Relaxed point defects in ScS2Cu (P3m1)

Each is one defect in a periodic cell, named by the atoms that it adds and removes. Nearby atoms may have rearranged, and its site needn't be the most stable one. Unless it was free, the lattice is the bulk crystal's, which may come from another functional.

One interstitial H atom (Cu12HS24Sc12, charge +1), loosely relaxed in r2SCAN:
49
Lattice="7.4687 0 -5.9965 -3.7343 6.4681 -5.9965 3.7343 6.4681 5.9965" pbc="T T T"
Cu 1.869 5.403 -8.408
Cu 5.601 5.407 -8.381
Cu 3.727 8.638 -8.375
S 3.731 4.31 -7.554
S 1.881 7.561 -7.519
S 5.596 7.562 -7.538
Sc 5.664 9.804 -6.157
Sc 7.474 0.034 -5.979
Sc 1.866 3.244 -5.953
Sc 5.607 3.239 -5.979
Sc 3.726 6.392 -6.041
Sc 0.005 6.487 -5.966
Sc 7.458 6.475 -5.976
S 5.605 11.845 -4.66
S 3.743 2.167 -4.622
S 7.476 2.168 -4.628
S -1.87 5.41 -4.631
S 1.879 5.407 -4.627
S 5.591 5.401 -4.641
S 0.067 8.656 -4.646
S 7.408 8.657 -4.645
S 3.741 8.557 -4.496
H 5.125 8.557 -4.358
Cu 0.004 2.179 -2.361
Cu 3.748 2.183 -2.375
Cu 1.848 5.406 -2.38
Cu 5.595 5.408 -2.396
Cu 9.338 5.406 -2.398
Cu -0.01 8.63 -2.406
Cu 7.461 8.629 -2.388
Cu 1.895 11.907 -2.374
Cu 3.673 8.643 -2.202
S 7.468 4.333 -1.564
S 0.028 10.805 -1.585
S 1.88 1.107 -1.528
S 0.002 4.326 -1.529
S 3.736 4.339 -1.549
S 1.84 7.547 -1.502
S 5.604 7.558 -1.518
S 9.336 7.56 -1.546
S 3.74 10.811 -1.517
Sc 5.558 3.324 -0.072
Sc 1.867 3.248 0.031
Sc 3.734 6.489 0.048
Sc 7.476 6.497 0.026
Sc 1.87 9.726 0.041
S 1.862 5.402 1.361
S 5.62 5.391 1.368
S 3.725 8.64 1.385

One interstitial H atom (Cu12HS24Sc12, charge -1), loosely relaxed in r2SCAN:
49
Lattice="7.4687 0 -5.9965 -3.7343 6.4681 -5.9965 3.7343 6.4681 5.9965" pbc="T T T"
Cu 1.85 5.396 -8.42
Cu 5.616 5.366 -8.36
Cu 3.699 8.627 -8.363
S 3.705 4.325 -7.582
S 5.6 7.547 -7.596
S 1.834 7.539 -7.534
Sc 5.542 3.267 -6.065
Sc 3.699 6.486 -6.013
Sc 5.639 9.729 -6.011
Sc -3.531 6.588 -5.897
Sc -0.204 6.577 -5.901
H -1.867 7.54 -5.348
S 3.711 2.178 -4.692
S 1.813 5.421 -4.676
S 5.569 5.404 -4.67
S 3.77 8.641 -4.674
S 7.472 8.585 -4.673
S 5.66 11.891 -4.675
S 7.283 2.264 -4.603
S -1.868 5.171 -4.598
S 0.193 8.724 -4.595
Cu -0.04 2.194 -2.441
Cu 3.752 2.164 -2.429
Cu 1.868 5.38 -2.424
Cu 5.6 5.391 -2.418
Cu 9.341 5.403 -2.425
Cu 3.726 8.629 -2.42
Cu 7.473 8.625 -2.421
Cu 0.012 8.657 -2.361
Cu 1.859 11.836 -2.432
S 1.853 1.086 -1.802
S 3.735 4.291 -1.567
S 7.497 4.332 -1.58
S 1.873 7.511 -1.577
S 5.603 7.55 -1.573
S 9.355 7.556 -1.564
S 3.717 10.794 -1.564
S 0.024 4.291 -1.535
S 0.01 10.812 -1.54
Sc 5.653 3.272 -0.065
Sc 1.863 9.639 -0.068
Sc -0.002 6.427 -0.011
Sc 3.735 6.42 -0.025
Sc 7.514 6.492 -0.023
Sc 5.567 9.728 -0.026
Sc 1.875 3.002 0.098
S 1.87 5.325 1.321
S 5.642 5.401 1.304
S 3.727 8.588 1.295

One interstitial H atom (Cu12HS24Sc12, atomic moments summing to 0.7 μB), relaxed in r2SCAN:
49
Lattice="7.4687 0 -5.9965 -3.7343 6.4681 -5.9965 3.7343 6.4681 5.9965" pbc="T T T"
Cu 1.869 5.402 -8.403
Cu 5.589 5.401 -8.378
Cu 3.737 8.648 -8.384
S 3.727 4.307 -7.551
S 1.884 7.558 -7.537
S 5.596 7.555 -7.538
Sc 5.607 9.76 -6.086
Sc 7.47 0.022 -5.986
Sc 1.854 3.241 -5.955
Sc 5.607 3.242 -5.976
Sc 3.715 6.404 -6.04
Sc -0.003 6.49 -5.969
Sc 7.464 6.474 -5.977
S 5.602 11.856 -4.651
S 3.738 2.167 -4.628
S 7.477 2.169 -4.638
S -1.877 5.405 -4.63
S 1.865 5.401 -4.628
S 5.587 5.404 -4.641
S 0.046 8.641 -4.643
S 7.451 8.625 -4.63
S 3.697 8.544 -4.518
H 5.122 8.717 -4.395
Cu 0.004 2.18 -2.373
Cu 3.753 2.195 -2.373
Cu 1.852 5.4 -2.377
Cu 5.572 5.408 -2.394
Cu 9.358 5.431 -2.378
Cu -0.011 8.635 -2.4
Cu 7.461 8.626 -2.378
Cu 1.899 11.906 -2.374
Cu 3.696 8.634 -2.223
S 7.47 4.355 -1.599
S 0.032 10.807 -1.576
S 1.883 1.109 -1.537
S -0.006 4.324 -1.53
S 3.734 4.335 -1.526
S 1.844 7.544 -1.515
S 5.602 7.554 -1.523
S 9.342 7.573 -1.539
S 3.744 10.803 -1.522
Sc 1.9 3.246 0.032
Sc 5.672 3.27 -0.023
Sc 3.735 6.471 0.043
Sc 7.477 6.486 0.016
Sc 1.817 9.713 0.036
S 1.866 5.399 1.369
S 5.629 5.4 1.368
S 3.727 8.637 1.372
